Relaxed crystal structures

Ba2SrWO6 (P21/c), relaxed in r2SCAN:
{"group": "P2_1/c", "cell": {"a": 6.105, "b": 6.06, "c": 10.473, "beta": 125.09}, "sites": [["Ba", "4e", 0.2561, 0.0184, 0.7507], ["Sr", "2a", 0, 0, 0], ["W", "2d", 0.5, 0, 0.5], ["O", "4e", 0.2126, 0.0123, 0.2808], ["O", "4e", 0.2951, 0.7009, 0.0355], ["O", "4e", 0.3433, 0.2543, 0.0384]]}

BaUO4 (I41/a), relaxed in r2SCAN:
{"group": "I4_1/a", "origin": 2, "cell": {"a": 5.829, "c": 11.066}, "sites": [["Ba", "4b", 0, 0.25, 0.625], ["U", "4a", 0, 0.25, 0.125], ["O", "16f", 0.2053, 0.042, 0.0244]]}

SrAc2HfO6 (P21/c), relaxed in r2SCAN:
{"group": "P2_1/c", "cell": {"a": 5.98, "b": 6.238, "c": 10.496, "beta": 124.78}, "sites": [["Ac", "4e", 0.2601, 0.0506, 0.7454], ["Sr", "2a", 0, 0, 0], ["Hf", "2d", 0.5, 0, 0.5], ["O", "4e", 0.1549, 0.0582, 0.2737], ["O", "4e", 0.2682, 0.6763, 0.0536], ["O", "4e", 0.4004, 0.222, 0.0735]]}

Ba2SrPuO6 (P21/c), relaxed in r2SCAN:
{"group": "P2_1/c", "cell": {"a": 6.226, "b": 6.257, "c": 10.734, "beta": 124.91}, "sites": [["Ba", "4e", 0.2558, 0.0329, 0.7497], ["Sr", "2a", 0, 0, 0], ["Pu", "2d", 0.5, 0, 0.5], ["O", "4e", 0.1885, 0.0284, 0.273], ["O", "4e", 0.2745, 0.6892, 0.0389], ["O", "4e", 0.3598, 0.2345, 0.049]]}

SrAl2ThO6 (Pmma), relaxed in r2SCAN:
{"group": "Pmma", "cell": {"a": 5.336, "b": 7.548, "c": 5.349}, "sites": [["Sr", "2e", 0.25, 0, 0.2446], ["Al", "4k", 0.25, 0.2439, 0.7503], ["Th", "2f", 0.25, 0.5, 0.2444], ["O", "2e", 0.25, 0, 0.7237], ["O", "2f", 0.25, 0.5, 0.7836], ["O", "4g", 0, 0.2541, 0], ["O", "4h", 0, 0.2835, 0.5]]}
